Relaxed structures from a DFT study of interstitial As in Ge4Se3S (P-1)

They can include metastable forms and reference structures, such as a clean host or a free molecule. Learned potentials proposed many of the starting structures, and made any amorphous part.

A periodic cell (AsGe72S18Se54, charge +2, atomic moments summing to 0.6 μB), relaxed in r2SCAN+rVV10:
145
Lattice="7.2487 8.5952 -10.8559 7.1351 8.7137 10.8612 10.3895 -8.62 10.8881" pbc="T T T"
Ge 10.298 9.726 -6.678
Ge 7.675 6.865 -6.505
Ge 7.444 4.631 -4.058
Ge 9.983 7.673 -4.053
Ge 12.325 10.391 -4.097
Ge 13.457 4.587 -4.013
Se 9.979 5.097 -3.725
S 12.378 7.968 -3.749
Se 4.687 2.15 -1.628
Se 10.563 2.142 -1.58
Se 7.083 5.082 -1.579
Se 12.993 5.063 -1.562
Se 9.453 7.955 -1.585
Se 11.909 10.845 -1.613
Ge 2.167 1.807 -1.44
Ge 8.013 1.823 -1.412
Ge 6.921 7.631 -1.406
Ge 12.824 7.629 -1.378
Ge 11.787 13.388 -1.425
Ge 13.948 1.798 -1.342
Ge 4.574 4.683 -1.311
Ge 9.39 10.498 -1.327
Ge 10.518 4.649 -1.204
Ge 10.829 6.836 1.323
Ge 6.15 0.939 1.38
Ge 11.913 1.045 1.373
Ge 17.752 1.069 1.373
Ge 8.47 3.887 1.419
Ge 14.352 3.921 1.444
Ge 16.708 6.845 1.368
Ge 13.269 9.72 1.446
Se 3.586 0.506 1.612
Se 5.944 3.484 1.618
Se 11.823 3.581 1.646
Se 8.314 6.44 1.623
Se 14.205 6.469 1.64
Se 10.746 9.373 1.629
Ge 15.643 12.672 1.555
Se 9.394 0.664 1.658
Se 15.255 0.692 1.665
Se 17.668 3.598 1.672
Se 16.654 9.404 1.694
Se 13.059 12.259 1.654
Se 15.367 15.184 1.816
S 9.987 -2.243 3.848
S 3.029 3.509 3.76
S 8.888 3.548 3.782
S 14.776 3.56 3.823
Se 5.355 6.434 3.828
Se 11.241 6.509 3.811
S 7.824 9.322 3.787
S 13.708 9.337 3.815
S 15.745 -2.19 3.906
Se 6.467 0.676 3.891
Se 12.307 0.722 3.882
Se 18.16 0.762 3.908
Se 17.119 6.493 3.873
Se 15.975 12.263 4.001
S 4.095 -2.162 4.127
Ge 5.42 3.88 4.1
Ge 11.274 3.963 4.138
Ge 7.88 6.889 4.098
Ge 13.759 6.907 4.127
Ge 10.208 9.705 4.12
Ge 6.589 -1.843 4.208
Ge 12.365 -1.829 4.174
Ge 8.995 1.139 4.15
Ge 14.828 1.141 4.166
Ge 17.153 3.942 4.175
Ge 19.662 6.781 4.17
Ge 16.078 9.677 4.184
Ge 12.634 12.697 4.169
Ge 18.325 12.771 4.942
Ge 13.508 4.728 6.582
Ge 9.852 7.663 6.643
Ge 10.984 1.772 6.714
Ge 7.451 4.764 6.658
S 9.863 5.191 6.683
Ge 15.77 7.561 6.74
Ge 12.337 10.557 6.737
Ge 12.051 -3.987 6.787
Ge 8.629 -1.005 6.777
Ge 14.483 -1.015 6.781
Ge 16.833 1.803 6.778
Ge 19.325 4.749 6.778
Ge 21.646 7.533 6.778
Ge 18.276 10.495 6.837
Se 7.594 2.217 7.001
Se 13.509 2.183 7.01
S 15.867 5.134 7.039
Se 12.39 8.01 6.958
Se 18.303 7.968 7.038
Se 8.706 -3.562 7.065
Se 14.567 -3.569 7.075
S 11.015 -0.641 7.087
S 16.878 -0.629 7.101
Se 19.367 2.197 7.051
S 21.714 5.109 7.097
S 14.726 10.928 7.088
S 20.644 10.883 7.145
Ge 10.323 4.867 8.968
Se 12.871 5.114 9.021
Se 10.51 2.324 9.196
Se 7.075 5.103 9.199
Se 9.461 7.976 9.185
Se 15.303 7.998 9.23
Se 9.217 -6.449 9.275
Se 11.609 -3.528 9.28
Se 13.973 -0.653 9.27
Se 8.098 -0.626 9.256
Se 16.402 2.245 9.267
Se 18.771 5.098 9.26
Se 21.217 7.976 9.273
Ge 16.241 4.789 9.424
Ge 12.785 7.627 9.441
Ge 11.45 -0.982 9.459
Ge 8.001 1.921 9.507
Ge 13.886 1.891 9.528
Ge 6.959 7.632 9.488
Ge 9.108 -3.911 9.575
Ge 18.702 7.625 9.555
As 10.882 4.749 11.569
Ge 15.346 -1.829 12.219
Ge 20.162 3.997 12.247
Ge 12.936 -4.726 12.279
Ge 17.797 1.066 12.309
Ge 16.677 6.835 12.341
Ge 11.943 0.967 12.401
Ge 14.451 3.923 12.399
Ge 22.527 6.865 12.364
Se 12.831 -2.19 12.513
Se 15.268 0.711 12.521
Se 17.643 3.61 12.53
Se 20.012 6.527 12.536
Se 14.134 6.453 12.579
Ge 10.533 6.831 12.851
Se 12.042 3.45 13.208
S 12.412 0.601 14.739
Se 20.523 3.646 14.759
Se 14.83 3.563 14.861
Ge 14.826 0.977 15.023
Ge 17.324 4.041 15.042
Ge 16.874 1.921 17.642
Se 16.923 -0.639 17.892
S 19.255 2.297 17.955

A periodic cell (AsGe32S8Se24, charge +3), relaxed in r2SCAN+rVV10:
65
Lattice="-11.7588 0.0165 -0.0215 3.5389 -2.9523 -10.8487 -3.7098 -11.5476 0.0072" pbc="T T T"
Ge -0.255 -13.183 -10.567
Ge -6.967 -7.815 -9.629
Ge -1.116 -7.666 -9.562
Ge -5.727 -13.426 -9.536
Ge -4.387 -4.829 -9.477
Ge -9.31 -10.665 -9.429
Se -6.962 -5.273 -9.356
Ge 1.412 -4.824 -9.418
Se -8.201 -13.835 -9.26
Ge -3.491 -10.496 -9.317
Se -9.486 -8.119 -9.269
Se -3.627 -7.972 -9.263
Se -2.4 -13.755 -9.241
Se -0.136 -11.002 -9.203
Se -5.987 -10.902 -9.221
Se -1.11 -5.116 -9.221
Se -7.27 -2.495 -7.59
As -1.063 -12.6 -7.424
S -8.885 -10.956 -7.069
Se -6.564 -7.977 -7.103
S -9.908 -5.147 -7.099
S -4.071 -5.132 -7.085
Se -0.686 -7.842 -6.996
Se -1.87 -2.213 -6.983
S -3.239 -10.697 -6.82
Ge -9.897 -7.581 -6.764
Ge -4.053 -7.535 -6.774
Ge -7.548 -4.908 -6.791
Ge -8.622 -13.334 -6.709
Ge -6.517 -10.497 -6.749
Ge -1.698 -4.766 -6.703
Ge -0.935 -10.11 -5.968
Ge -3.396 -13.113 -5.929
Ge -4.423 -9.799 -4.475
Ge -7.959 -6.898 -4.152
Ge -2.088 -6.785 -4.154
Ge -11.231 -3.95 -4.176
Ge -5.432 -3.945 -4.15
Ge -10.265 -9.752 -4.135
Ge -3.17 -1.174 -4.107
Ge -8.949 -1.193 -4.025
S -7.911 -9.339 -3.856
S -2.029 -9.299 -3.892
Se -11.304 -6.463 -3.898
Se -5.44 -6.491 -3.851
Se -10.178 -12.28 -3.849
Se -4.353 -12.248 -3.772
S -8.858 -3.586 -3.843
S -3.035 -3.579 -3.781
Se -4.972 -9.289 -1.803
Se -10.766 -9.328 -1.667
Se -8.376 -6.472 -1.654
Se -11.785 -3.681 -1.703
Se -5.92 -3.593 -1.65
Se -2.517 -6.465 -1.64
Se -9.282 -0.706 -1.571
Se -3.491 -0.654 -1.629
Ge -13.218 -9.733 -1.484
Ge -7.488 -9.67 -1.47
Ge -10.886 -6.767 -1.365
Ge -5.036 -6.758 -1.361
Ge -8.438 -3.945 -1.438
Ge -2.581 -3.926 -1.414
Ge -5.989 -1.073 -1.311
Ge -11.633 -1.323 -0.841

A periodic cell (AsGe32S8Se24, charge +3), relaxed in r2SCAN+rVV10:
65
Lattice="-11.7588 0.0165 -0.0215 3.5389 -2.9523 -10.8487 -3.7098 -11.5476 0.0072" pbc="T T T"
Ge -3.946 -10.16 -10.33
Ge -1.496 -7.258 -10.274
Ge -5.837 -13.425 -9.562
Ge -7.039 -7.646 -9.56
Ge 1.319 -4.767 -9.454
Ge -11.71 -13.53 -9.437
Ge -9.164 -10.606 -9.381
Ge -4.547 -4.774 -9.408
Se -6.089 -10.877 -9.279
Se -3.84 -7.793 -9.295
Se -8.339 -13.786 -9.218
Se -2.454 -13.763 -9.182
Se -9.537 -8.088 -9.243
Se -7.072 -5.149 -9.223
Se -1.234 -4.991 -9.239
As -1.684 -9.732 -8.706
Se -11.512 -11.159 -8.54
S -9.99 -5.201 -7.098
S -8.684 -10.976 -6.993
S -2.855 -10.814 -6.955
Se -0.716 -8.074 -6.972
Se -6.562 -8.017 -6.975
S -4.124 -5.037 -6.959
Se -1.674 -2.154 -7.031
Se -7.546 -2.372 -6.946
Ge -9.918 -7.608 -6.795
Ge -7.596 -4.864 -6.751
Ge -2.851 -13.337 -6.708
Ge -6.314 -10.58 -6.704
Ge -1.693 -4.699 -6.691
Ge -4.999 -1.852 -6.729
Ge -4.067 -7.455 -6.59
Ge -12.575 -10.279 -5.642
Ge -7.757 -7.146 -4.642
Ge -5.259 -4.037 -4.451
Ge -10.147 -9.824 -4.095
Ge -4.44 -9.734 -4.054
Ge -2.049 -6.837 -4.072
Ge -11.321 -3.943 -4.137
Ge -8.937 -1.21 -4.073
Ge -3.073 -1.143 -4.144
Se -5.305 -6.574 -3.988
Se -11.274 -6.496 -3.867
Se -10.139 -12.344 -3.791
Se -4.275 -12.26 -3.8
S -7.758 -9.449 -3.831
S -2.975 -3.588 -3.824
S -2.032 -9.277 -3.689
S -8.939 -3.604 -3.744
Se -8.426 -6.423 -1.732
Se -6.029 -3.548 -1.679
Se -10.713 -9.374 -1.639
Se -4.844 -9.335 -1.566
Se -2.505 -6.458 -1.576
Se -11.888 -3.563 -1.636
Se -9.401 -0.694 -1.602
Se -3.515 -0.682 -1.621
Ge -4.994 -6.819 -1.487
Ge -7.354 -9.703 -1.428
Ge -10.914 -6.842 -1.361
Ge -8.561 -3.884 -1.359
Ge -2.629 -3.917 -1.432
Ge -13.185 -9.745 -1.267
Ge -6.025 -1.002 -1.292
Ge -0.167 -1.042 -1.299

A periodic cell (AsGe32S8Se24, charge +3), relaxed in r2SCAN+rVV10:
65
Lattice="-11.7588 0.0165 -0.0215 3.5389 -2.9523 -10.8487 -3.7098 -11.5476 0.0072" pbc="T T T"
As 0.149 -8.728 -10.405
Ge -7.07 -7.553 -9.68
Ge -11.776 -13.47 -9.65
Ge -5.855 -13.421 -9.57
Ge -4.573 -4.763 -9.501
Ge -3.345 -10.648 -9.393
Se -8.357 -13.779 -9.267
Se -5.875 -10.885 -9.27
Ge -9.142 -10.652 -9.26
Se -7.119 -5.052 -9.274
Ge 1.413 -4.875 -9.343
Se -2.485 -13.879 -9.232
Se -3.635 -8.07 -9.23
Se -1.184 -5.083 -9.156
Se 0.039 -10.862 -8.983
Se -9.511 -8.094 -8.954
Ge -1.367 -7.44 -8.982
Se -6.639 -7.939 -7.11
S -4.172 -5.101 -7.089
Se -7.591 -2.121 -7.134
S -8.731 -10.974 -6.961
S -3.02 -10.964 -7.002
S -9.95 -5.028 -6.973
Se -1.764 -2.177 -7.043
Se -0.649 -8.012 -6.777
Ge -5.045 -1.849 -6.754
Ge -6.367 -10.49 -6.746
Ge -4.16 -7.489 -6.679
Ge -7.549 -4.652 -6.745
Ge 0.768 -1.84 -6.703
Ge -1.825 -4.675 -6.617
Ge -12.502 -10.53 -6.341
Ge -9.887 -7.335 -6.239
Ge -1.95 -7.013 -4.53
Ge -4.344 -9.806 -4.226
Ge 0.462 -3.93 -4.185
Ge -10.183 -9.768 -4.116
Ge -7.931 -6.999 -4.102
Ge -5.55 -3.888 -4.135
Ge -8.971 -1.153 -4.138
Ge -3.126 -1.124 -4.146
Se -5.459 -6.482 -3.955
Se -4.303 -12.319 -3.857
S -1.932 -9.444 -3.945
Se -11.224 -6.468 -3.932
S -3.125 -3.559 -3.892
Se -10.164 -12.295 -3.841
S -7.814 -9.385 -3.783
S -8.92 -3.56 -3.842
Se -2.306 -6.598 -2.065
Se -10.735 -9.371 -1.66
Se -4.823 -9.41 -1.678
Se -8.301 -6.466 -1.663
Ge -2.553 -4.082 -1.651
Se -11.863 -3.593 -1.679
Se -9.436 -0.682 -1.67
Ge -4.776 -6.935 -1.592
Se -5.974 -3.604 -1.628
Se -3.526 -0.735 -1.645
Ge -13.266 -9.684 -1.54
Ge -8.486 -3.916 -1.469
Ge -7.36 -9.745 -1.39
Ge -10.797 -6.867 -1.364
Ge -0.184 -1.055 -1.361
Ge -6.041 -1.073 -1.339

A periodic cell (AsGe32S8Se24, charge +2, atomic moments summing to 0.6 μB), relaxed in r2SCAN+rVV10:
65
Lattice="-11.7588 0.0165 -0.0215 3.5389 -2.9523 -10.8487 -3.7098 -11.5476 0.0072" pbc="T T T"
Ge -4.67 -4.717 -9.835
Ge -5.879 -13.438 -9.59
Ge -6.993 -7.622 -9.551
Ge -11.742 -13.455 -9.525
Ge -3.393 -10.663 -9.471
Ge -0.983 -7.742 -9.5
Ge -9.28 -10.578 -9.415
Se -3.494 -8.132 -9.449
Ge 1.4 -4.836 -9.441
Se -8.399 -13.764 -9.306
Se -5.922 -10.91 -9.26
Se -1.125 -5.2 -9.339
Se -7.149 -5.103 -9.313
Se -2.476 -13.853 -9.231
Se -0.043 -10.943 -9.192
Se -9.464 -8.036 -9.191
S -4.18 -5.133 -7.52
S -8.834 -10.926 -7.051
S -2.97 -10.939 -7.086
S -9.969 -5.147 -7.078
Se -1.763 -2.232 -7.073
Se -6.548 -7.975 -7.011
Se -0.667 -8.033 -6.973
Ge -4.059 -7.524 -7.046
Ge -1.821 -4.755 -6.984
Se -7.625 -2.225 -7.03
Ge -2.934 -13.366 -6.752
Ge -7.557 -4.77 -6.778
Ge -8.81 -13.35 -6.748
Ge -12.348 -10.563 -6.735
Ge -6.455 -10.542 -6.744
Ge -9.914 -7.543 -6.724
As -3.242 -6.084 -5.002
Ge -7.897 -7.056 -4.321
Ge -10.219 -9.775 -4.183
Ge -8.989 -1.222 -4.25
Ge -6.866 -12.542 -4.071
Ge -4.308 -9.71 -4.084
Ge 0.367 -3.967 -4.144
Ge -5.523 -3.76 -4.047
Se -10.185 -12.317 -3.88
S -7.822 -9.401 -3.853
S -9 -3.619 -3.859
Se -4.324 -12.228 -3.832
Se -11.215 -6.542 -3.776
Se -5.332 -6.377 -3.671
S -3.136 -3.388 -3.692
S -1.868 -9.495 -3.623
Ge -1.737 -7.249 -3.55
Se -8.224 -6.492 -1.777
Se -11.879 -3.564 -1.677
Se -9.425 -0.775 -1.699
Se -10.639 -9.444 -1.631
Se -4.854 -9.363 -1.61
Se -6.03 -3.535 -1.607
Se -3.593 -0.596 -1.597
Ge -8.53 -3.96 -1.467
Ge -7.405 -9.618 -1.422
Se -2.405 -6.44 -1.381
Ge -2.611 -3.819 -1.358
Ge -0.178 -1.056 -1.324
Ge -6.108 -0.996 -1.349
Ge -13.13 -9.862 -1.166
Ge -10.635 -6.943 -1.176
Ge -4.898 -6.899 -1.114

A periodic cell (AsGe32S8Se24, charge +3), relaxed in HSE06:
65
Lattice="-11.7588 0.0165 -0.0215 3.5389 -2.9523 -10.8487 -3.7098 -11.5476 0.0072" pbc="T T T"
Ge -3.673 -10.372 -10.688
Ge -7.032 -7.544 -9.561
Ge -5.771 -13.506 -9.511
Ge -11.695 -13.446 -9.549
Ge -9.248 -10.514 -9.453
Ge -0.986 -7.698 -9.506
Ge 1.325 -4.779 -9.504
Ge -4.532 -4.771 -9.389
Se -2.457 -13.793 -9.281
Se -5.764 -10.894 -9.307
Se -0.004 -10.91 -9.301
Se -3.542 -8.216 -9.306
Se -9.504 -7.984 -9.278
Se -8.292 -13.772 -9.211
Se -1.195 -5.163 -9.225
Se -7.074 -5.038 -9.239
As -4.395 -9.743 -7.549
S -10.008 -5.09 -7.138
S -9.008 -10.879 -7.018
Se -0.657 -8.023 -7.018
S -4.088 -4.973 -6.97
Se -7.604 -2.165 -7.042
Se -1.653 -2.201 -7.035
S -2.7 -11.101 -6.912
Se -6.712 -7.818 -6.938
Ge -12.088 -10.521 -6.822
Ge -9.923 -7.479 -6.803
Ge -7.635 -4.698 -6.776
Ge 0.869 -2.001 -6.79
Ge -8.805 -13.302 -6.717
Ge -1.669 -4.736 -6.728
Ge -6.906 -10.253 -6.055
Ge -4.281 -7.176 -6.073
Ge -7.913 -6.923 -4.49
Ge -3.018 -1.18 -4.156
Ge -10.363 -9.777 -4.143
Ge -4.175 -9.849 -4.117
Ge -1.962 -7.015 -4.116
Ge -11.324 -3.946 -4.125
Ge -5.441 -3.802 -4.146
Ge -9 -1.152 -4.148
S -7.889 -9.339 -3.963
Se -11.26 -6.519 -3.875
Se -5.422 -6.41 -3.895
Se -10.185 -12.285 -3.824
Se -4.222 -12.349 -3.799
S -8.941 -3.564 -3.808
S -3.044 -3.551 -3.808
S -1.846 -9.395 -3.74
Se -8.409 -6.391 -1.842
Se -4.783 -9.427 -1.688
Se -2.385 -6.471 -1.655
Se -3.518 -0.721 -1.677
Se -10.676 -9.37 -1.637
Se -11.834 -3.609 -1.624
Se -5.983 -3.576 -1.647
Se -9.377 -0.717 -1.63
Ge -7.283 -9.796 -1.547
Ge -8.509 -3.826 -1.459
Ge -13.187 -9.743 -1.359
Ge -10.889 -6.854 -1.372
Ge -4.8 -6.934 -1.374
Ge -2.598 -3.913 -1.421
Ge -0.118 -1.093 -1.275
Ge -6.041 -1.046 -1.328

A periodic cell (AsGe32S8Se24, charge +2, net moment 1 μB), relaxed in HSE06:
65
Lattice="-11.7588 0.0165 -0.0215 3.5389 -2.9523 -10.8487 -3.7098 -11.5476 0.0072" pbc="T T T"
As -3.416 -12.692 -10.154
Ge -7.001 -7.634 -9.63
Ge -9.392 -10.552 -9.467
Ge -0.994 -7.743 -9.541
Ge -4.558 -4.763 -9.529
Ge -11.526 -13.478 -9.402
Ge -5.864 -13.338 -9.368
Ge 1.381 -4.936 -9.384
Se -8.464 -13.783 -9.274
Se -3.533 -8.209 -9.275
Se -9.496 -8.012 -9.274
Se -7.07 -5.104 -9.276
Se -0.143 -10.971 -9.215
Se -1.144 -5.187 -9.226
Se -6.143 -10.841 -9.138
Ge -3.742 -10.586 -8.922
Se 1.498 -2.432 -8.604
S -4.085 -5.156 -7.156
S -9.015 -10.913 -7.078
Se -6.581 -7.913 -7.104
S -9.907 -5.22 -7.063
Se -0.632 -8.031 -7.042
Se -7.517 -2.24 -6.943
Se -1.791 -2.218 -6.944
S -3.03 -10.88 -6.8
Ge -9.865 -7.614 -6.76
Ge -7.512 -4.822 -6.761
Ge -8.75 -13.331 -6.732
Ge -12.295 -10.529 -6.739
Ge -4.074 -7.531 -6.713
Ge -1.715 -4.801 -6.748
Ge -6.708 -10.411 -6.564
Ge 0.552 -1.688 -6.025
Ge -7.928 -6.828 -4.268
Ge -10.343 -9.751 -4.241
Ge -4.318 -9.671 -4.216
S -7.926 -9.296 -4.214
Ge -2.013 -6.929 -4.154
Ge -3.16 -1.185 -4.169
Ge -11.274 -3.975 -4.103
Ge -5.435 -3.931 -4.146
Ge -8.965 -1.19 -4.085
Se -11.254 -6.492 -3.884
Se -5.397 -6.474 -3.926
Se -10.19 -12.283 -3.85
Se -4.358 -12.227 -3.792
S -1.951 -9.338 -3.813
S -8.907 -3.588 -3.787
S -3.048 -3.577 -3.822
Ge -7.458 -9.626 -1.914
Se -4.919 -9.333 -1.799
Se -10.724 -9.373 -1.721
Se -8.317 -6.501 -1.735
Se -2.485 -6.443 -1.681
Se -11.835 -3.573 -1.657
Se -5.936 -3.584 -1.653
Se -3.553 -0.618 -1.698
Se -9.413 -0.673 -1.632
Ge -13.25 -9.669 -1.474
Ge -2.618 -3.915 -1.466
Ge -10.808 -6.853 -1.395
Ge -4.99 -6.809 -1.433
Ge -8.444 -3.97 -1.437
Ge -0.13 -1.086 -1.266
Ge -6.043 -1.05 -1.348

A periodic cell (AsGe32S8Se24, charge +1), relaxed in HSE06:
65
Lattice="-11.7588 0.0165 -0.0215 3.5389 -2.9523 -10.8487 -3.7098 -11.5476 0.0072" pbc="T T T"
As -9.23 -12.58 -10.117
Ge -11.641 -13.351 -9.557
Ge -1.113 -7.65 -9.602
Ge -6.873 -7.737 -9.542
Ge 1.258 -4.645 -9.516
Ge -5.544 -13.557 -9.39
Ge -3.478 -10.585 -9.434
Ge -4.528 -4.885 -9.381
Se -2.745 -13.698 -9.252
Se -5.976 -11.013 -9.254
Se -9.405 -8.162 -9.26
Se -3.601 -8.03 -9.272
Se -1.226 -5.126 -9.257
Se -0.275 -10.85 -9.153
Se -7.049 -5.19 -9.236
Ge -9.659 -10.542 -8.896
Se -4.374 -2.404 -8.59
S -10 -5.085 -7.164
Se -0.703 -7.925 -7.077
Se -7.668 -2.187 -7.051
S -3.145 -10.912 -7.04
Se -6.499 -8.05 -7.048
S -4.051 -5.24 -7.041
Se -1.684 -2.265 -6.898
S -8.891 -10.891 -6.801
Ge -6.393 -10.571 -6.771
Ge -3.979 -7.638 -6.764
Ge -7.627 -4.732 -6.767
Ge -2.905 -13.356 -6.74
Ge -9.964 -7.463 -6.705
Ge -1.657 -4.832 -6.741
Ge -0.824 -10.436 -6.561
Ge -5.337 -1.726 -6.137
Ge -10.189 -9.656 -4.251
Ge -2.038 -6.866 -4.278
Ge -4.428 -9.78 -4.24
S -2.017 -9.322 -4.203
Ge -7.886 -6.914 -4.169
Ge -9.044 -1.134 -4.165
Ge -5.414 -3.982 -4.098
Ge 0.438 -3.934 -4.148
Ge -3.089 -1.172 -4.097
Se -11.271 -6.468 -3.945
Se -5.376 -6.504 -3.867
Se -4.298 -12.303 -3.837
Se -10.238 -12.208 -3.817
S -7.814 -9.317 -3.827
S -3.046 -3.576 -3.789
S -8.937 -3.535 -3.845
Ge -13.287 -9.615 -1.881
Se -10.753 -9.344 -1.843
Se -4.833 -9.392 -1.717
Se -2.437 -6.508 -1.736
Se -8.361 -6.423 -1.693
Se -11.831 -3.582 -1.677
Se -9.434 -0.609 -1.674
Se -5.978 -3.563 -1.649
Se -3.555 -0.681 -1.62
Ge -7.36 -9.681 -1.465
Ge -8.511 -3.894 -1.487
Ge -4.918 -6.873 -1.374
Ge -10.854 -6.828 -1.444
Ge -2.58 -3.978 -1.44
Ge -0.181 -1.054 -1.32
Ge -6.043 -1.049 -1.293

A periodic cell (AsGe32S8Se24, net moment 1 μB), relaxed in HSE06:
65
Lattice="-11.7588 0.0165 -0.0215 3.5389 -2.9523 -10.8487 -3.7098 -11.5476 0.0072" pbc="T T T"
Ge -9.459 -10.387 -9.924
Ge -5.765 -13.555 -9.566
Ge -11.766 -13.368 -9.591
Ge -6.933 -7.677 -9.55
Ge -3.301 -10.642 -9.453
Ge -1.042 -7.658 -9.532
Ge -4.473 -4.989 -9.466
Se -5.81 -11.001 -9.357
Ge 1.366 -4.696 -9.444
Se -8.271 -14.022 -9.319
Se -2.508 -13.695 -9.269
Se -3.521 -8.081 -9.284
Se -9.445 -7.963 -9.279
Se -0.081 -10.864 -9.225
Se -7.016 -5.18 -9.213
Se -1.153 -5.127 -9.246
As -8.443 -11.211 -7.652
S -3.15 -10.887 -7.098
Se -6.446 -8.105 -7.076
S -4.027 -5.243 -7.104
S -10.036 -4.898 -7.13
Se -7.567 -2.184 -7.103
Se -0.651 -7.953 -7.016
Se -1.74 -2.262 -7.048
Ge -6.093 -10.618 -6.874
Ge -5.043 -2.04 -6.891
Ge -3.948 -7.652 -6.793
Ge -9.869 -7.521 -6.781
Ge -1.655 -4.809 -6.759
Ge -7.689 -4.701 -6.753
Ge -2.949 -13.266 -6.75
Ge -12.28 -10.5 -6.73
S -9.785 -10.051 -6.391
Ge -4.306 -9.789 -4.156
Ge -1.967 -7.016 -4.212
Ge -11.307 -3.987 -4.168
Ge -5.443 -3.992 -4.166
Ge -8.986 -1.153 -4.154
Ge -3.101 -1.185 -4.183
Ge -7.923 -6.953 -4.119
Se -4.278 -12.326 -3.855
Ge -10.216 -9.762 -3.89
Se -5.403 -6.534 -3.862
Se -10.164 -12.29 -3.794
S -1.92 -9.397 -3.778
Se -11.236 -6.546 -3.829
S -8.931 -3.572 -3.833
S -3.06 -3.591 -3.825
S -7.854 -9.351 -3.708
Se -4.851 -9.395 -1.665
Se -2.491 -6.473 -1.707
Se -11.843 -3.608 -1.683
Se -5.962 -3.62 -1.675
Se -9.422 -0.704 -1.654
Se -3.525 -0.718 -1.672
Se -8.345 -6.446 -1.629
Ge -8.487 -3.915 -1.455
Ge -2.615 -3.934 -1.463
Ge -13.289 -9.725 -1.416
Ge -7.355 -9.738 -1.368
Se -10.77 -9.368 -1.413
Ge -4.982 -6.869 -1.368
Ge -0.161 -1.099 -1.352
Ge -10.832 -6.824 -1.314
Ge -6.017 -1.104 -1.325

A periodic cell (AsGe32S8Se24, charge -1), relaxed in HSE06:
65
Lattice="-11.7588 0.0165 -0.0215 3.5389 -2.9523 -10.8487 -3.7098 -11.5476 0.0072" pbc="T T T"
Ge -9.398 -10.48 -9.946
Ge -5.762 -13.558 -9.557
Ge -11.76 -13.365 -9.584
Ge -3.275 -10.66 -9.452
Ge -6.941 -7.684 -9.544
Ge -1.036 -7.667 -9.54
Ge -4.477 -4.993 -9.457
Se -5.78 -11.003 -9.351
Ge 1.38 -4.702 -9.422
Se -8.27 -14.034 -9.291
Se -2.505 -13.7 -9.278
Se -3.515 -8.093 -9.294
Se -9.437 -8.029 -9.287
Se -1.148 -5.13 -9.257
Se -0.045 -10.871 -9.218
Se -7.025 -5.182 -9.216
As -8.461 -11.213 -7.697
S -3.122 -10.899 -7.098
Se -6.451 -8.103 -7.076
S -4.01 -5.265 -7.103
S -10.041 -4.894 -7.122
Se -7.564 -2.177 -7.103
Se -0.648 -7.968 -7.03
Se -1.723 -2.266 -7.042
Ge -6.12 -10.632 -6.879
Ge -5.021 -2.022 -6.857
Ge -2.925 -13.271 -6.759
Ge -3.942 -7.674 -6.806
Ge -9.847 -7.619 -6.787
Ge -1.636 -4.813 -6.772
Ge -7.703 -4.693 -6.758
Ge -12.25 -10.509 -6.726
S -9.769 -10.093 -6.35
Ge -1.967 -7.009 -4.251
Ge -4.309 -9.781 -4.163
Ge -11.306 -3.982 -4.176
Ge -5.462 -3.975 -4.16
Ge -8.986 -1.15 -4.153
Ge -3.121 -1.158 -4.18
Ge -7.933 -6.946 -4.119
Ge -10.291 -9.703 -3.853
Se -11.236 -6.54 -3.861
Se -5.411 -6.525 -3.873
Se -10.182 -12.265 -3.776
Se -4.292 -12.314 -3.846
S -1.929 -9.385 -3.787
S -8.933 -3.57 -3.825
S -3.081 -3.562 -3.831
S -7.888 -9.332 -3.679
Se -2.489 -6.448 -1.765
Se -4.851 -9.382 -1.67
Se -11.852 -3.602 -1.689
Se -5.971 -3.605 -1.662
Se -9.425 -0.696 -1.655
Se -3.542 -0.699 -1.669
Se -8.343 -6.438 -1.633
Ge -2.625 -3.931 -1.473
Ge -13.298 -9.704 -1.404
Ge -7.362 -9.717 -1.362
Ge -4.967 -6.852 -1.39
Ge -8.492 -3.915 -1.447
Se -10.783 -9.352 -1.349
Ge -10.844 -6.806 -1.327
Ge -6.035 -1.091 -1.319
Ge -0.158 -1.094 -1.347

A periodic cell (AsGe32S8Se24, charge -3), relaxed in HSE06:
65
Lattice="-11.7588 0.0165 -0.0215 3.5389 -2.9523 -10.8487 -3.7098 -11.5476 0.0072" pbc="T T T"
Ge -9.348 -10.624 -9.994
Ge -11.784 -13.426 -9.568
Ge -6.176 -12.98 -9.523
Ge -3.052 -10.561 -9.534
Se -5.455 -10.527 -9.505
Ge -6.905 -7.732 -9.529
Ge -0.869 -7.559 -9.446
Ge -4.736 -5.235 -9.418
Ge 1.315 -4.682 -9.364
Se -4.876 -2.841 -9.399
Se -2.56 -13.704 -9.278
Se -9.356 -8.204 -9.309
Se 0.027 -10.919 -9.222
Se -3.277 -8.077 -9.211
Se -7.272 -5.249 -9.195
Se -1.189 -5.067 -9.201
As -7.907 -11.684 -8.227
S -2.884 -10.946 -7.108
S -4.051 -5.341 -7.082
S -10.159 -4.864 -7.055
Se -7.656 -2.165 -7.088
Se -6.438 -7.969 -7.041
Se -0.47 -8.03 -6.964
Ge -5.064 -2.154 -7.016
Se -1.742 -2.201 -6.968
Ge -2.917 -13.369 -6.766
Ge -9.658 -7.775 -6.803
Ge -12.277 -10.572 -6.745
Ge -3.899 -7.725 -6.742
Ge -7.832 -4.694 -6.74
Ge -1.685 -4.724 -6.734
Ge -6.977 -10.381 -6.334
S -9.367 -10.115 -6.31
Ge -3.116 -1.159 -4.288
Ge -1.885 -7.007 -4.249
Ge -7.931 -6.885 -4.153
Ge -11.323 -4.044 -4.203
Ge -5.472 -3.96 -4.187
Ge -8.987 -1.151 -4.22
Ge -10.261 -9.74 -4.094
Ge -4.341 -9.715 -4.107
Se -5.387 -6.515 -3.876
S -8.961 -3.568 -3.88
S -3.1 -3.568 -3.859
Se -10.18 -12.294 -3.839
Se -4.33 -12.259 -3.846
S -1.943 -9.366 -3.756
Se -11.186 -6.553 -3.742
S -7.916 -9.245 -3.591
Se -2.488 -6.43 -1.786
Se -8.237 -6.38 -1.69
Se -11.879 -3.582 -1.715
Se -5.978 -3.553 -1.663
Se -9.476 -0.725 -1.725
Se -3.601 -0.653 -1.712
Se -4.895 -9.346 -1.624
Ge -8.493 -3.867 -1.491
Ge -2.641 -3.923 -1.5
Ge -13.268 -9.718 -1.359
Ge -4.964 -6.816 -1.382
Ge -0.206 -1.086 -1.357
Ge -7.429 -9.693 -1.271
Se -10.766 -9.414 -1.311
Ge -6.081 -1.021 -1.349
Ge -10.667 -6.913 -1.119
